Relaxed structures: Pnma YAlO3(100) on Pca21 HfO2(110)

1 cell of YAlO3(100) on 1 of HfO2(110), with [001] along [001]; the film is strained by −1.6% and −2.5% in the plane and +1.8% along its normal. The learned potential PET-MAD placed the film on the substrate, for up to three pairs of terminations. DFT then relaxed up to 6 Å on each side of the interface, with the rest of the substrate held and the rest of the film rigid, and the same atoms of each slab alone.

The strained slab of Pnma YAlO3(100) alone (14 Al, 42 O and 14 Y atoms), relaxed in r2SCAN+rVV10:
70
Lattice="5.0371 0 0 0 7.2403 0 0 0 32" pbc="T T F"
O 3.147 2.747 6.964
O 3.148 6.608 6.964
Y 3.974 4.678 7.528
O 1.113 1.057 7.66
O 1.676 4.678 7.807
Al 1.64 2.782 7.971
Al 1.64 6.573 7.971
Y 4.002 1.058 8.094
O 0.04 3.161 8.952
O 0.04 6.193 8.952
O 2.517 2.579 9.55
O 2.517 6.776 9.55
Y 1.398 4.677 10.228
O 4.451 1.057 10.45
Al 4.045 2.855 10.577
Al 4.045 6.5 10.577
O 3.633 4.678 10.664
Y 1.589 1.057 10.952
O 0.501 3.184 11.689
O 0.5 6.171 11.69
O 3.026 2.556 12.202
O 3.026 6.799 12.202
Y 4.11 4.678 12.967
O 1.103 1.057 13.179
Al 1.517 2.867 13.296
Al 1.517 6.488 13.296
O 1.931 4.677 13.412
Y 3.961 1.057 13.624
O 0.017 3.185 14.399
O 0.018 6.17 14.402
O 2.536 2.551 14.894
O 2.536 6.805 14.894
Y 1.442 4.678 15.67
O 4.45 1.057 15.882
Al 4.036 2.867 15.999
Al 4.036 6.488 15.999
O 3.621 4.677 16.116
Y 1.592 1.058 16.328
O 0.499 3.185 17.102
O 0.498 6.17 17.105
O 3.017 2.551 17.597
O 3.017 6.805 17.596
Y 4.11 4.678 18.373
O 1.103 1.057 18.585
Al 1.517 2.867 18.702
Al 1.517 6.488 18.702
O 1.931 4.677 18.819
Y 3.961 1.057 19.03
O 0.017 3.185 19.805
O 0.018 6.17 19.808
O 2.542 2.548 20.297
O 2.541 6.807 20.297
Y 1.45 4.678 21.053
O 4.446 1.057 21.319
Al 4.031 2.879 21.425
Al 4.032 6.476 21.425
O 3.622 4.677 21.548
Y 1.64 1.057 21.764
O 0.525 3.158 22.447
O 0.523 6.195 22.45
O 3.001 2.567 23.039
O 3.001 6.787 23.04
Y 4.082 4.68 23.898
Al 1.405 2.951 24.028
Al 1.405 6.404 24.029
O 1.355 1.058 24.185
O 1.932 4.678 24.333
Y 4.111 1.059 24.465
O 4.927 2.995 25.04
O 4.927 6.363 25.042

The interface (14 Al, 20 Hf, 82 O and 14 Y atoms), relaxed in r2SCAN+rVV10:
130
Lattice="5.0371 0 0 0 7.2403 0 0 0 50.4" pbc="T T F"
O 2.795 5.448 6.519
Hf 2.341 3.586 7.285
O 1.345 1.646 7.406
O 3.802 1.599 7.403
Hf 2.594 7.216 7.453
O 0.573 4.338 7.565
O 1.236 6.777 8.906
Hf 0.006 1.331 9.029
O 3.14 4.017 8.991
O 3.785 6.713 9.06
Hf 0.004 5.002 9.346
O 0.665 3.06 9.867
O 3.188 1.602 10.222
Hf 2.492 6.926 10.805
Hf 2.506 3.368 10.935
O 0.689 0.696 11.112
O 1.266 5.207 11.059
O 3.778 5.075 11.16
O 3.213 0.195 12.609
O 1.261 3.036 12.573
O 3.779 2.921 12.684
Hf 0.003 4.745 12.829
Hf 0.003 1.247 12.957
O 0.694 6.545 13.463
O 3.213 5.05 13.896
Hf 2.522 3.107 14.402
Hf 2.522 6.85 14.529
O 1.261 1.434 14.675
O 0.694 4.16 14.75
O 3.779 1.319 14.785
O 3.213 3.668 16.226
O 1.261 6.509 16.191
O 3.779 6.394 16.301
Hf 0.003 0.978 16.447
Hf 0.003 4.721 16.574
O 0.694 2.778 17.08
O 3.213 1.283 17.513
Hf 2.522 6.581 18.019
Hf 2.522 3.083 18.146
O 1.261 4.907 18.292
O 0.694 0.393 18.367
O 3.779 4.792 18.402
O 1.261 2.736 19.797
O 3.778 2.628 19.93
O 3.196 7.136 19.86
Hf 0.005 4.444 20.042
Hf 5.025 0.942 20.172
O 0.662 6.239 20.724
O 3.233 4.757 21.148
Hf 2.524 2.831 21.683
Hf 2.502 6.537 21.835
O 1.259 1.122 21.889
O 0.726 3.877 21.954
O 3.758 1.057 22.056
O 3.788 6.193 23.443
O 3.217 3.395 23.476
Hf 0.035 0.59 23.559
Hf 4.854 4.451 23.629
O 1.245 6.25 23.556
O 0.704 2.452 24.25
O 4.802 0.471 25.727
O 4.855 4.535 25.765
Y 0.721 2.498 26.307
O 2.862 6.116 26.588
O 3.503 2.503 26.725
Al 3.369 0.604 26.83
Al 3.37 4.392 26.827
Y 0.742 6.132 26.992
O 1.786 0.97 27.767
O 1.79 4.029 27.779
O 4.298 0.4 28.379
O 4.296 4.603 28.382
Y 3.183 2.504 29.063
O 1.179 6.123 29.308
Al 0.776 0.687 29.424
Al 0.777 4.317 29.419
O 0.368 2.501 29.526
Y 3.361 6.12 29.786
O 2.278 1.006 30.52
O 2.277 3.998 30.523
O 4.798 0.38 31.042
O 4.798 4.624 31.042
Y 0.846 2.502 31.806
O 2.875 6.122 32.017
Al 3.29 0.692 32.135
Al 3.289 4.312 32.135
O 3.704 2.502 32.251
Y 0.696 6.122 32.463
O 1.79 1.01 33.238
O 1.79 3.995 33.241
O 4.309 0.375 33.733
O 4.308 4.629 33.733
Y 3.215 2.502 34.509
O 1.186 6.122 34.72
Al 0.771 0.691 34.837
Al 0.771 4.312 34.837
O 0.357 2.502 34.954
Y 3.365 6.122 35.166
O 2.272 1.009 35.941
O 2.27 3.995 35.944
O 4.79 0.375 36.436
O 4.789 4.63 36.435
Y 0.846 2.502 37.212
O 2.875 6.122 37.424
Al 3.29 0.692 37.54
Al 3.289 4.312 37.54
O 3.704 2.502 37.657
Y 0.696 6.122 37.869
O 1.79 1.01 38.644
O 1.79 3.995 38.647
O 4.314 0.372 39.136
O 4.314 4.631 39.136
Y 3.222 2.502 39.892
O 1.182 6.122 40.158
Al 0.767 0.704 40.264
Al 0.767 4.3 40.263
O 0.358 2.502 40.386
Y 3.413 6.122 40.603
O 2.297 0.983 41.286
O 2.295 4.02 41.288
O 4.774 0.392 41.878
O 4.773 4.611 41.879
Y 0.817 2.504 42.736
Al 3.178 0.776 42.867
Al 3.178 4.228 42.868
O 3.128 6.122 43.024
O 3.705 2.502 43.172
Y 0.846 6.124 43.303
O 1.663 0.819 43.879
O 1.663 4.187 43.881
